Relaxed structures from a DFT study of an O vacancy near the interface of SiO2 on Si(110)

They can include metastable forms and reference structures, such as a clean host or a free molecule. Learned potentials proposed many of the starting structures, and made any amorphous part.

A periodic cell (H6O72Si152, charge +1, net moment 1 μB), relaxed in HSE06:
230
Lattice="10.8886 0 0 0 11.5491 0 -0.1241 0.8352 31.0585" pbc="T T T"
Si 1.487 4.183 0.647
Si 1.456 0.351 0.671
Si 2.864 6.092 0.741
Si 7.958 6.094 0.715
Si 1.44 7.946 0.676
Si 2.712 9.919 0.743
Si 7.863 2.164 0.838
Si 8 9.96 0.823
Si 6.541 0.24 0.909
Si 2.799 2.26 0.9
Si 6.664 8.037 0.853
Si 6.663 4.162 0.957
Si 10.868 0.296 2.542
Si 9.507 2.215 2.532
Si -0.009 4.155 2.509
Si 9.507 6.077 2.509
Si 10.867 7.994 2.553
Si 9.491 9.925 2.634
Si 3.949 9.893 2.741
Si 5.277 0.26 2.829
Si 5.346 4.15 2.848
Si 4.048 6.083 2.753
Si 5.364 8.022 2.782
Si 4.011 2.231 2.866
Si 1.271 0.287 4.544
Si 8.157 2.211 4.508
Si 1.268 4.148 4.524
Si 8.16 6.069 4.493
Si 6.795 0.283 4.604
Si 6.817 4.142 4.633
Si 2.623 6.07 4.597
Si 1.261 7.983 4.551
Si 6.804 7.994 4.613
Si 2.606 9.902 4.624
Si 8.159 9.914 4.582
Si 2.598 2.22 4.681
Si 5.406 0.283 6.503
Si 10.834 0.281 6.483
Si 4.044 2.211 6.528
Si 9.485 2.205 6.458
Si 5.412 4.134 6.517
Si 10.826 4.139 6.461
Si 4.042 6.056 6.483
Si 9.476 6.062 6.454
Si 5.407 7.98 6.505
Si 10.83 7.978 6.492
Si 4.041 9.905 6.493
Si 9.488 9.906 6.511
Si 1.336 0.276 8.392
Si 6.765 0.276 8.417
Si 2.689 2.204 8.432
Si 8.121 2.201 8.381
Si 1.329 4.128 8.372
Si 6.766 4.126 8.427
Si 2.692 6.05 8.403
Si 8.117 6.054 8.377
Si 1.336 7.973 8.396
Si 6.761 7.976 8.426
Si 2.693 9.899 8.416
Si 8.119 9.899 8.416
Si 4.054 2.194 10.34
Si 9.502 2.193 10.289
Si -0.033 4.123 10.288
Si 5.41 4.12 10.34
Si 4.057 6.046 10.319
Si 9.501 6.049 10.281
Si -0.022 7.968 10.32
Si 4.056 9.892 10.335
Si 9.508 9.889 10.314
Si -0.029 11.816 10.309
Si 5.41 11.817 10.332
Si 5.414 7.97 10.351
Si 2.682 2.186 12.237
Si 8.143 2.185 12.208
Si 1.338 4.119 12.204
Si 6.792 4.115 12.238
Si 2.7 6.041 12.23
Si 8.147 6.042 12.202
Si 8.161 9.885 12.235
Si 1.336 11.804 12.232
Si 6.796 11.8 12.228
Si 1.341 7.964 12.251
Si 6.794 7.971 12.263
Si 2.699 9.887 12.252
Si 4.082 2.165 14.117
Si 9.531 2.175 14.102
Si -0.017 4.104 14.118
Si 5.421 4.094 14.146
Si 9.517 6.037 14.106
Si 4.097 6.051 14.123
Si 5.431 11.805 14.135
Si -0.014 7.955 14.181
Si 5.432 7.974 14.19
Si 4.056 9.884 14.179
Si 9.514 9.873 14.16
Si -0.015 11.799 14.156
Si 1.475 4.086 15.938
Si 8.234 2.174 16.04
Si 6.81 4.066 16.038
Si 2.731 6.044 16.014
Si 8.103 6.019 15.969
Si 8.103 9.885 16.041
Si 6.806 11.831 16.038
Si 2.782 2.144 16.05
Si 1.313 7.941 16.139
Si 2.678 9.87 16.101
Si 1.342 11.826 16.085
Si 6.751 7.955 16.151
Si 0.201 4.172 17.843
Si 9.525 5.913 17.796
Si 9.668 2.307 17.943
Si 4.067 5.946 17.935
Si 9.441 9.945 17.947
Si 4.136 2.147 17.984
Si 5.482 4.066 17.985
Si 10.7 7.939 17.998
Si 4.036 9.898 18.032
Si -0.009 11.792 18.032
Si 5.462 11.759 17.96
Si 5.332 7.894 18.087
O 8.612 5.493 19.112
H 3.24 2.155 19.177
O 8.658 2.751 19.174
O 1.045 4.318 19.267
O 3.142 5.925 19.292
O 8.552 10.09 19.334
O 6.42 11.674 19.297
O 6.402 4.086 19.36
O 3.13 10.084 19.398
O 0.927 11.553 19.372
O 6.11 7.684 19.544
Si 7.979 4.125 19.704
Si 1.958 5.299 20.179
Si 7.439 10.842 20.221
Si 0.322 7.876 20.28
Si 1.85 10.558 20.256
O 1.094 6.528 20.774
O 1.066 9.239 20.765
H 9.891 7.877 20.94
Si 6.123 8.19 21.067
O 6.684 9.703 21.085
O 8.258 4.161 21.275
O 8.083 11.897 21.261
O 2.576 4.457 21.402
O 2.274 11.345 21.588
O 4.646 8.227 21.742
O 7.004 7.21 22.037
O 3.292 2.054 22.297
O 5.034 4.012 22.377
Si 3.448 3.655 22.465
Si 2.217 0.93 22.719
Si 8.759 4.594 22.723
Si 7.752 0.838 22.76
O 0.753 1.623 22.79
O 6.669 2.022 22.818
O 9.197 6.16 22.839
O 10.032 3.713 23.169
Si 8.106 7.295 23.224
Si 4.457 8.372 23.339
Si 6.141 3.419 23.41
O 8.447 8.882 23.396
O 9.127 1.262 23.483
O 7.079 11.183 23.57
Si 10.422 2.214 23.676
O 7.437 4.362 23.651
O 3.264 9.37 23.717
O 4.064 6.911 23.94
O 2.957 3.98 23.988
O 5.846 8.93 23.979
H 0.364 9.686 23.96
Si 7.252 9.715 24.156
O 2.553 11.807 24.163
Si 2.399 10.287 24.727
O 5.364 3.272 24.841
O 7.774 6.938 24.806
O 0.846 9.836 24.773
Si 3.896 3.797 25.298
Si 3.574 6.716 25.469
O 1.975 6.958 25.626
O 7.603 9.896 25.727
O 10.241 7.237 25.912
O 3.987 5.251 26.011
Si 8.75 6.648 26.042
O 8.93 5.01 26.162
H 6.666 12.229 26.225
O 3.238 2.732 26.309
O 4.356 7.85 26.301
O 2.929 10.09 26.254
Si 0.781 7.16 26.682
Si 6.79 10.869 26.75
Si 4.086 9.264 27.033
O 5.348 10.231 27.002
O 8.084 7.128 27.445
Si 8.936 4.11 27.452
O 1.29 1.427 27.604
O 8.016 2.789 27.589
O 1.018 8.44 27.619
Si 2.573 2.392 27.723
O 0.786 5.931 27.722
O 10.309 3.86 28.193
O 7.503 10.902 28.197
O 2.074 3.761 28.436
O 9.843 12.086 28.413
O 7.759 4.896 28.576
O 3.886 8.795 28.582
O 9.703 9.479 28.554
O 3.65 1.627 28.669
Si 0.764 4.658 28.676
Si 7.447 6.581 28.808
Si 0.393 9.261 28.845
Si 0.519 12.199 28.791
O 5.88 6.921 28.904
O 1.125 10.703 28.927
Si 8.922 10.85 28.913
O 5.722 3.137 28.976
Si 7.288 3.272 28.971
Si 4.751 7.9 29.619
Si 4.652 2.199 29.786
O 8.278 6.931 30.135
O 0.662 1.391 30.223
O 0.592 5.017 30.23
O 8.141 2.879 30.252
O 0.551 8.55 30.282
O 3.743 6.97 30.471
O 8.768 10.936 30.509
O 5.499 1.071 30.562
O 5.571 8.909 30.57
H 3.553 10.755 30.674
O 3.854 3.143 30.795
H 5.684 5.006 30.796

A periodic cell (H6O72Si152), relaxed in HSE06:
230
Lattice="10.8886 0 0 0 11.5491 0 -0.1241 0.8352 31.0585" pbc="T T T"
Si 1.505 4.024 0.458
Si 1.531 0.272 0.607
Si 7.959 2.12 0.589
Si 2.856 5.984 0.647
Si 7.976 6.036 0.63
Si 2.935 2.161 0.731
Si 1.444 7.852 0.676
Si 2.74 9.818 0.714
Si 6.646 0.18 0.823
Si 6.695 4.087 0.837
Si 6.707 7.992 0.847
Si 8.081 9.894 0.8
Si 9.514 2.164 2.417
Si 0.043 4.076 2.399
Si 9.534 6.002 2.441
Si 0.031 0.267 2.482
Si 0.005 7.923 2.554
Si 9.557 9.877 2.613
Si 4.069 5.997 2.673
Si 4.011 9.852 2.695
Si 5.36 0.225 2.753
Si 4.063 2.181 2.767
Si 5.417 4.086 2.769
Si 5.388 7.953 2.758
Si 8.195 2.171 4.436
Si 1.295 4.1 4.449
Si 8.2 6.015 4.448
Si 1.305 0.258 4.498
Si 2.665 6.015 4.544
Si 1.311 7.938 4.529
Si 8.188 9.874 4.545
Si 6.826 0.248 4.569
Si 2.648 2.183 4.6
Si 6.845 4.096 4.59
Si 6.835 7.941 4.585
Si 2.649 9.874 4.578
Si -0.026 0.259 6.444
Si 9.506 2.18 6.406
Si 10.858 4.11 6.406
Si 4.065 6.026 6.45
Si 9.505 6.034 6.42
Si 5.432 0.262 6.473
Si 4.064 2.188 6.48
Si 5.44 4.107 6.481
Si -0.025 7.953 6.466
Si 5.433 7.953 6.481
Si 4.064 9.883 6.469
Si 9.512 9.881 6.482
Si 8.141 2.192 8.341
Si 1.342 4.117 8.341
Si 1.349 0.266 8.369
Si 6.778 0.268 8.4
Si 2.707 2.195 8.397
Si 6.782 4.117 8.405
Si 2.711 6.04 8.378
Si 8.138 6.045 8.352
Si 1.351 7.965 8.385
Si 6.774 7.966 8.414
Si 2.713 9.891 8.404
Si 8.137 9.891 8.395
Si 4.057 2.202 10.325
Si 9.506 2.199 10.264
Si -0.025 4.13 10.267
Si 5.421 4.128 10.327
Si 4.061 6.053 10.311
Si 9.505 6.058 10.273
Si -0.013 7.977 10.313
Si 5.423 7.978 10.347
Si 4.059 9.9 10.345
Si 9.511 9.897 10.308
Si -0.02 11.823 10.294
Si 5.419 11.825 10.326
Si 2.677 2.21 12.231
Si 8.143 2.207 12.189
Si 1.328 4.145 12.201
Si 6.79 4.14 12.239
Si 2.697 6.066 12.229
Si 8.15 6.069 12.205
Si 8.161 9.908 12.239
Si 1.328 11.826 12.233
Si 6.79 11.822 12.239
Si 1.334 7.991 12.258
Si 6.787 7.997 12.276
Si 2.699 9.913 12.279
Si 4.07 2.204 14.123
Si 9.52 2.211 14.089
Si -0.028 4.146 14.125
Si 4.08 6.093 14.137
Si 9.499 6.087 14.129
Si 5.408 4.136 14.151
Si -0.016 8.001 14.199
Si 5.413 8.019 14.209
Si 4.033 9.927 14.24
Si 9.495 9.912 14.184
Si -0.022 11.835 14.165
Si 5.417 11.842 14.158
Si 8.199 2.226 16.011
Si 1.468 4.133 15.95
Si 2.718 6.096 16.042
Si 8.054 6.091 15.987
Si 2.784 2.193 16.072
Si 6.782 4.124 16.055
Si 8.064 9.935 16.068
Si 1.332 11.88 16.103
Si 6.769 11.882 16.08
Si 1.304 8.003 16.17
Si 6.678 8.026 16.206
Si 2.677 9.937 16.212
Si 0.164 4.231 17.835
Si 9.491 5.973 17.796
Si 9.632 2.364 17.894
Si 4.134 2.227 18.022
Si 5.474 4.15 18.025
Si 4.029 6.012 17.99
Si 10.66 8.001 18.001
Si 9.41 10.011 17.968
Si -0.052 11.866 18.024
Si 5.475 11.843 18.06
Si 5.244 7.995 18.187
Si 3.959 10.054 18.244
O 8.585 2.778 19.099
O 8.603 5.532 19.121
H 3.216 2.247 19.199
O 0.967 4.381 19.28
O 3.099 5.921 19.34
O 6.391 4.164 19.406
O 8.57 10.178 19.384
O 0.821 11.677 19.405
O 6.462 11.772 19.38
O 6.082 7.726 19.597
O 3.095 10.416 19.624
Si 7.981 4.154 19.705
Si 1.87 5.357 20.209
Si 0.261 7.966 20.282
Si 7.467 10.909 20.306
Si 1.692 10.746 20.405
O 1.029 9.316 20.737
O 1.031 6.617 20.764
H 9.831 7.973 20.94
Si 6.114 8.233 21.124
O 6.682 9.745 21.11
O 8.38 4.104 21.246
O 8.127 11.912 21.398
O 2.4 4.535 21.481
O 4.634 8.265 21.795
O 1.713 11.527 21.818
O 6.979 7.239 22.082
O 4.834 3.9 22.317
O 2.863 2.128 22.447
Si 3.236 3.691 22.544
Si 8.687 4.611 22.726
O 6.573 2.018 22.779
O 9.164 6.167 22.785
Si 7.672 0.85 22.878
Si 1.883 1.004 23.066
Si 6.008 3.418 23.331
Si 8.091 7.283 23.275
O 9.857 3.73 23.385
Si 4.443 8.347 23.4
O 7.254 4.438 23.485
O 8.407 8.875 23.459
O 6.962 11.159 23.595
O 0.563 1.707 23.721
O 8.899 1.323 23.808
O 3.211 9.3 23.773
O 4.102 6.87 23.991
O 2.895 4.108 24.078
O 5.82 8.903 24.055
Si 7.215 9.71 24.213
Si 10.061 2.365 24.253
O 2.581 11.76 24.296
H 0.396 9.092 24.612
O 0.77 9.97 24.661
O 5.311 3.288 24.794
O 7.832 6.843 24.832
Si 2.358 10.233 24.783
Si 3.877 3.808 25.339
Si 3.611 6.691 25.528
O 2.01 6.949 25.639
O 7.593 9.927 25.766
O 10.3 7.099 25.911
O 9.055 4.835 26.055
O 4.008 5.232 26.103
Si 8.814 6.433 26.055
O 3.258 2.662 26.275
O 2.87 9.995 26.306
H 6.661 12.254 26.295
O 4.383 7.834 26.354
Si 9.489 3.34 26.54
Si 0.812 6.988 26.719
Si 6.77 10.885 26.795
O 5.314 10.26 26.992
Si 4.083 9.251 27.072
O 8.191 2.74 27.349
O 8.15 6.979 27.418
O 1.424 1.219 27.568
Si 2.685 2.217 27.705
O 0.911 5.702 27.659
O 0.999 8.241 27.702
O 10.58 3.478 27.756
O 7.503 10.872 28.233
O 9.906 11.975 28.34
O 2.202 3.554 28.481
Si 0.805 4.364 28.526
O 9.687 9.386 28.515
O 3.8 1.442 28.581
O 3.876 8.84 28.624
Si 7.515 3.293 28.721
O 7.402 4.888 28.671
Si 0.582 12.055 28.747
O 5.998 2.761 28.832
Si 7.427 6.483 28.768
O 5.918 7.069 28.854
Si 0.355 9.124 28.868
O 1.131 10.545 28.931
Si 8.951 10.778 28.886
Si 4.776 7.93 29.621
Si 4.85 2.01 29.669
O 8.354 2.878 30.06
O 0.527 4.731 30.084
O 8.297 6.913 30.079
O 0.714 1.272 30.166
O 0.466 8.465 30.334
O 3.771 6.944 30.421
O 5.542 0.845 30.545
O 8.861 10.866 30.49
O 5.537 8.929 30.632
H 3.563 10.649 30.635
O 4.035 2.985 30.672
H 5.61 4.992 30.766

A periodic cell (H12O145Si304, charge +2), relaxed in HSE06:
461
Lattice="10.8886 11.5491 0 -10.8886 11.5491 0 -0.1241 0.8352 31.0585" pbc="T T T"
Si 1.459 4.12 0.583
Si 1.512 11.889 0.639
Si 7.902 13.726 0.645
Si 1.558 15.705 0.615
Si 2.836 6.047 0.703
Si -2.945 6.096 0.658
Si 1.436 7.923 0.687
Si 2.73 9.885 0.728
Si -9.435 11.872 0.678
Si -2.911 17.635 0.721
Si 2.899 17.639 0.738
Si 1.451 19.471 0.689
Si -8.173 9.901 0.753
Si -2.85 9.946 0.847
Si 8.029 9.948 0.808
Si 6.588 11.784 0.838
Si -2.992 13.706 0.85
Si 2.907 13.782 0.799
Si -4.217 8.049 0.885
Si 6.684 8.028 0.851
Si -4.302 11.775 0.928
Si -8.084 13.773 0.894
Si 6.657 15.701 0.874
Si -4.202 15.7 0.959
Si -0.035 0.301 2.533
Si -1.417 2.211 2.457
Si -0.02 4.137 2.47
Si -1.397 6.064 2.475
Si 0.029 11.843 2.523
Si -1.339 13.757 2.529
Si 0.046 15.687 2.484
Si -1.346 17.605 2.5
Si -0.017 7.969 2.56
Si -1.353 9.922 2.641
Si -0.006 19.535 2.561
Si -1.384 21.461 2.63
Si 4.036 6.059 2.72
Si -6.925 9.878 2.746
Si 3.988 9.897 2.714
Si 4.089 17.611 2.748
Si -5.504 8.015 2.813
Si 5.365 8 2.765
Si -5.6 11.798 2.826
Si 5.339 11.81 2.785
Si 4.056 13.77 2.814
Si -5.538 15.688 2.838
Si 5.402 15.682 2.814
Si -6.87 13.766 2.86
Si 1.263 4.138 4.494
Si -2.713 6.058 4.482
Si 1.283 7.975 4.543
Si -9.618 11.834 4.531
Si 1.302 11.833 4.531
Si -2.712 13.753 4.496
Si 8.171 13.753 4.473
Si 1.299 15.687 4.512
Si -2.71 17.602 4.48
Si 2.63 6.054 4.579
Si -4.061 7.988 4.63
Si 6.813 7.975 4.594
Si -8.277 9.902 4.623
Si -2.708 9.912 4.579
Si 2.633 9.896 4.598
Si 8.164 9.901 4.57
Si -4.078 11.826 4.6
Si 6.812 11.826 4.591
Si 2.637 13.76 4.636
Si -4.06 15.681 4.621
Si 6.834 15.681 4.624
Si 2.652 17.609 4.585
Si 1.284 19.521 4.551
Si -8.288 13.764 4.672
Si -1.396 2.2 6.432
Si -0.053 4.133 6.443
Si -1.399 6.059 6.443
Si -1.389 13.749 6.45
Si -0.043 15.68 6.445
Si -1.397 17.601 6.444
Si -0.049 0.275 6.474
Si 4.049 6.046 6.468
Si -5.469 7.98 6.513
Si -0.043 7.975 6.483
Si 5.417 7.969 6.49
Si -6.839 9.905 6.494
Si -1.383 9.906 6.508
Si 4.056 9.899 6.476
Si -5.473 11.831 6.498
Si -0.035 11.828 6.469
Si 5.42 11.827 6.487
Si -6.84 13.756 6.52
Si 4.06 13.756 6.504
Si -5.467 15.676 6.507
Si 5.427 15.679 6.505
Si 4.058 17.602 6.479
Si -0.045 19.519 6.486
Si -1.392 21.445 6.499
Si 1.334 4.125 8.36
Si 2.699 6.046 8.39
Si -2.763 6.054 8.368
Si -4.119 7.977 8.434
Si 1.345 7.972 8.389
Si 6.769 7.97 8.414
Si -8.188 9.898 8.42
Si -2.76 9.899 8.411
Si 2.704 9.896 8.4
Si 8.126 9.894 8.405
Si -9.548 11.822 8.386
Si -4.117 11.824 8.414
Si 1.348 11.824 8.381
Si 6.774 11.822 8.404
Si -2.758 13.747 8.372
Si 8.13 13.748 8.36
Si -8.195 13.75 8.426
Si 2.701 13.751 8.411
Si -4.114 15.672 8.419
Si 1.34 15.674 8.363
Si 6.776 15.674 8.418
Si -2.761 17.598 8.367
Si 2.703 17.598 8.397
Si 1.345 19.521 8.394
Si -1.383 2.195 10.274
Si -0.03 4.125 10.279
Si 4.061 6.046 10.31
Si -1.386 6.052 10.278
Si -0.017 7.97 10.312
Si 5.42 7.969 10.339
Si -6.831 9.894 10.348
Si -1.376 9.892 10.31
Si 4.063 9.892 10.322
Si -10.914 11.817 10.305
Si -5.475 11.818 10.33
Si -0.021 11.817 10.3
Si 5.418 11.818 10.319
Si -6.833 13.744 10.337
Si -1.38 13.742 10.282
Si 4.061 13.744 10.325
Si -5.474 15.668 10.332
Si -0.026 15.672 10.28
Si 5.417 15.67 10.332
Si -1.381 17.598 10.275
Si 4.063 17.597 10.317
Si -0.016 19.518 10.317
Si -1.377 21.439 10.307
Si -5.471 7.973 10.358
Si 1.334 4.125 12.2
Si -2.742 6.049 12.2
Si 2.7 6.044 12.22
Si 1.342 7.968 12.245
Si -2.727 9.889 12.232
Si 2.702 9.89 12.239
Si 8.163 9.888 12.229
Si -9.554 11.807 12.233
Si -4.095 11.803 12.23
Si 1.338 11.807 12.226
Si 6.799 11.805 12.219
Si -8.21 13.74 12.235
Si -2.744 13.735 12.201
Si 2.685 13.738 12.225
Si 8.146 13.739 12.194
Si -4.094 15.666 12.232
Si 1.34 15.672 12.2
Si 6.794 15.669 12.233
Si -2.737 17.593 12.194
Si 2.702 17.595 12.228
Si -4.097 7.978 12.274
Si 6.797 7.973 12.254
Si -8.189 9.892 12.273
Si 1.342 19.518 12.252
Si -1.358 2.183 14.09
Si -0.023 4.116 14.117
Si -1.384 6.05 14.111
Si 4.093 6.055 14.116
Si -5.466 11.809 14.138
Si 5.433 11.812 14.127
Si -6.813 13.72 14.119
Si -1.358 13.729 14.095
Si 4.084 13.723 14.106
Si -5.472 15.649 14.137
Si -0.016 15.66 14.116
Si 5.419 15.654 14.141
Si -1.372 17.593 14.102
Si 4.094 17.61 14.124
Si -5.463 7.986 14.206
Si -0.015 7.96 14.176
Si 5.43 7.977 14.179
Si -6.845 9.891 14.219
Si -1.379 9.877 14.159
Si 4.06 9.889 14.165
Si -0.016 11.803 14.151
Si -0.014 19.513 14.182
Si -1.378 21.429 14.159
Si -0.017 23.355 14.158
Si 1.467 4.094 15.941
Si 1.48 15.645 15.935
Si -2.804 6.04 15.979
Si 2.73 6.047 16.011
Si -2.799 9.89 16.039
Si 8.093 9.892 16.037
Si -4.097 11.834 16.041
Si 6.807 11.844 16.03
Si -2.672 13.729 16.024
Si 2.786 13.703 16.041
Si 8.229 13.741 16.022
Si -4.088 15.625 16.032
Si 6.802 15.629 16.036
Si -2.793 17.579 15.963
Si 2.729 17.608 16.018
Si 1.314 7.946 16.132
Si 6.74 7.962 16.146
Si 2.682 9.874 16.087
Si -9.559 11.835 16.096
Si 1.352 11.831 16.073
Si -8.116 13.701 16.052
Si 1.305 19.502 16.146
Si -4.172 7.973 16.187
Si -8.221 9.884 16.165
Si 0.194 4.184 17.848
Si -1.373 5.923 17.796
Si 0.19 15.728 17.828
Si -1.369 17.474 17.785
Si -1.237 2.324 17.928
Si 4.057 5.954 17.939
Si -1.446 9.949 17.929
Si -1.222 13.857 17.904
Si 4.055 17.508 17.946
Si -1.469 21.506 17.949
Si -0.191 7.947 17.986
Si 4.04 9.916 18.017
Si -5.443 11.77 17.966
Si -0.008 11.799 18.01
Si 5.467 11.776 17.954
Si -6.762 13.71 17.986
Si 4.137 13.71 17.976
Si -5.415 15.624 17.978
Si 5.479 15.634 17.985
Si -0.203 19.503 17.997
Si -0.041 23.36 18.03
Si -5.597 7.923 18.15
Si 5.321 7.901 18.085
Si -6.908 9.952 18.15
O -2.28 5.503 19.117
O -2.273 17.036 19.11
H -7.65 13.724 19.186
H 3.238 13.711 19.168
O -2.215 14.283 19.169
O 8.629 14.306 19.151
O 1.031 4.333 19.279
O 3.137 5.925 19.3
O -2.328 10.093 19.328
O 8.54 10.098 19.345
O -4.473 11.672 19.301
O 6.411 11.686 19.302
O 0.995 15.862 19.284
O 3.12 17.443 19.3
O 3.127 10.128 19.381
O -10.032 11.585 19.396
O 0.905 11.593 19.382
O -4.483 15.624 19.357
O 6.391 15.658 19.366
O 6.096 7.681 19.547
O -7.76 10.272 19.544
O -4.789 7.67 19.587
Si -2.918 4.133 19.7
Si -2.906 15.66 19.668
Si 1.938 5.325 20.185
Si 1.841 10.578 20.231
Si -3.46 10.816 20.201
Si 7.424 10.85 20.229
Si 1.921 16.848 20.178
Si 0.303 7.905 20.269
Si -9.124 10.644 20.347
Si 0.308 19.444 20.275
O 1.064 9.265 20.738
O 1.077 6.561 20.765
O 1.069 18.086 20.771
O 1.065 20.795 20.765
H -1.013 7.919 20.931
H -1.008 19.447 20.943
Si -4.75 8.171 21.112
Si 6.101 8.193 21.066
O -4.191 9.692 21.098
O 6.655 9.707 21.082
O -2.593 15.665 21.25
O -2.618 4.144 21.266
O -2.829 11.887 21.256
O 8.061 11.896 21.285
O 2.539 4.515 21.441
O 2.505 15.998 21.421
O 2.265 11.373 21.572
O 4.625 8.209 21.748
O -8.966 11.438 21.743
O -6.223 8.222 21.793
O -3.896 18.762 22.038
O -3.871 7.207 22.09
O -7.816 13.64 22.343
O 3.324 13.629 22.277
O -5.914 15.476 22.365
O 5.006 15.624 22.367
Si -7.524 15.219 22.503
Si 3.435 15.243 22.469
Si -2.139 4.595 22.716
Si -3.215 12.325 22.743
Si 2.343 12.455 22.725
Si -2.201 16.2 22.684
O -1.67 6.15 22.806
Si 7.683 12.402 22.769
O 6.606 13.596 22.775
O -1.716 17.728 22.828
Si -8.821 12.522 22.929
O 0.848 13.207 22.894
O -4.231 13.544 22.854
Si -0.568 13.752 23.12
O -0.876 15.285 23.142
O -0.907 3.698 23.214
Si -2.807 18.881 23.233
Si -2.755 7.257 23.278
Si 4.431 8.344 23.348
O 0.69 1.657 23.433
Si -6.408 8.35 23.393
O -1.754 12.791 23.393
Si -4.798 14.948 23.411
Si 6.111 14.997 23.39
O -2.483 20.465 23.397
O -2.425 8.849 23.456
O -3.48 4.379 23.624
O -3.777 11.145 23.621
O 6.971 11.197 23.551
O 9.018 12.814 23.553
O -3.492 15.903 23.607
O 3.214 9.319 23.721
O -7.615 9.332 23.756
H 0.427 21.251 23.901
Si -0.692 2.281 23.963
O 2.959 4.032 24.038
O 4.067 6.881 23.958
O -5.026 8.915 24.043
O 5.816 8.918 23.979
O 2.925 15.52 23.991
O 4.108 18.438 23.996
Si -3.609 9.667 24.228
Si 7.199 9.743 24.156
O -8.206 11.785 24.236
O 2.669 11.809 24.162
O 0.801 10.132 24.596
H 0.354 9.295 24.722
Si 2.402 10.29 24.723
O 0.854 21.434 24.738
O -3.044 6.855 24.841
Si -8.463 10.272 24.762
O 5.333 14.828 24.814
O -3.106 18.481 24.805
O -5.524 14.831 24.855
Si 3.873 15.335 25.307
Si -6.991 15.353 25.341
Si 3.596 6.711 25.502
Si 3.572 18.256 25.514
O -0.793 2.541 25.566
O 1.968 18.507 25.598
O 2.003 6.968 25.667
O 7.572 9.924 25.715
O -3.248 9.9 25.782
O -0.601 7.174 25.939
O -0.642 18.767 25.907
O 3.947 16.776 26.04
Si -2.134 18.187 26.048
O -1.812 4.897 26.134
O 4.014 5.251 26.061
Si -2.078 6.487 26.094
O 2.908 10.042 26.246
O -1.96 16.543 26.159
O 4.401 7.859 26.293
O -7.988 10.067 26.296
H -4.202 12.221 26.258
H 6.691 12.265 26.27
O -7.619 14.25 26.317
O 3.208 14.248 26.284
O -6.573 7.832 26.383
Si -1.43 3.452 26.747
Si 0.801 7.062 26.746
Si 0.79 18.682 26.679
Si -4.097 10.86 26.791
Si 6.786 10.895 26.768
Si 4.101 9.264 27.035
O -5.546 10.225 26.965
O 5.324 10.28 26.985
Si -6.818 9.271 27.079
O -2.763 7.044 27.442
O 8.128 14.372 27.43
O -2.801 18.663 27.445
Si -1.951 15.665 27.472
O -9.51 12.882 27.618
O 1.292 12.938 27.583
O -2.86 14.334 27.593
O 1.025 19.939 27.64
O 0.866 5.815 27.737
O 1.008 8.363 27.666
Si -8.247 13.868 27.745
Si 2.59 13.89 27.721
O 0.819 17.421 27.674
O -0.397 3.608 27.984
O -3.406 10.899 28.245
O 7.519 10.856 28.201
O -0.567 15.395 28.184
O 9.881 12.036 28.382
O -1.047 12.063 28.404
O 2.086 15.256 28.439
O 2.18 3.679 28.488
O -1.199 9.464 28.538
O -1.175 20.982 28.548
Si 0.786 4.489 28.63
O 3.907 8.788 28.576
O -7.036 8.911 28.641
O 3.675 13.114 28.631
O -3.112 16.438 28.586
O -3.55 4.97 28.717
O -7.144 13.097 28.655
Si 0.792 16.174 28.665
Si -3.489 6.565 28.8
Si -10.337 12.148 28.794
Si 0.523 12.161 28.777
Si 7.429 14.924 28.786
Si -3.436 18.124 28.817
O -4.99 7.171 28.878
Si 0.37 9.223 28.858
O 1.119 10.662 28.901
Si -1.968 10.831 28.929
Si 8.947 10.815 28.903
O 5.908 14.397 28.852
O -5.003 18.451 28.896
Si 0.399 20.761 28.867
O -5.144 14.677 28.995
Si -3.581 14.804 28.988
O 1.136 22.196 28.96
Si 4.76 7.883 29.619
Si -6.136 8.014 29.656
Si 4.764 13.654 29.701
Si -6.19 13.699 29.797
O -2.614 6.987 30.107
O 8.271 14.49 30.11
O -2.6 18.477 30.135
O 0.541 4.851 30.183
O -10.211 12.9 30.22
O 0.679 12.907 30.203
O 0.629 16.562 30.21
O 0.51 8.548 30.31
O -2.715 14.418 30.26
O 0.546 20.05 30.304
O 3.74 6.954 30.451
O -2.088 10.921 30.525
O 8.813 10.899 30.5
O 3.759 18.571 30.462
O 5.591 8.881 30.566
H 3.553 10.689 30.646
O 5.463 12.482 30.565
O -5.313 12.591 30.563
O -5.387 9.019 30.669
H -7.341 10.775 30.68
O 3.969 14.645 30.699
O -7.011 14.617 30.807
H -5.175 16.535 30.792
H 5.57 16.598 30.806
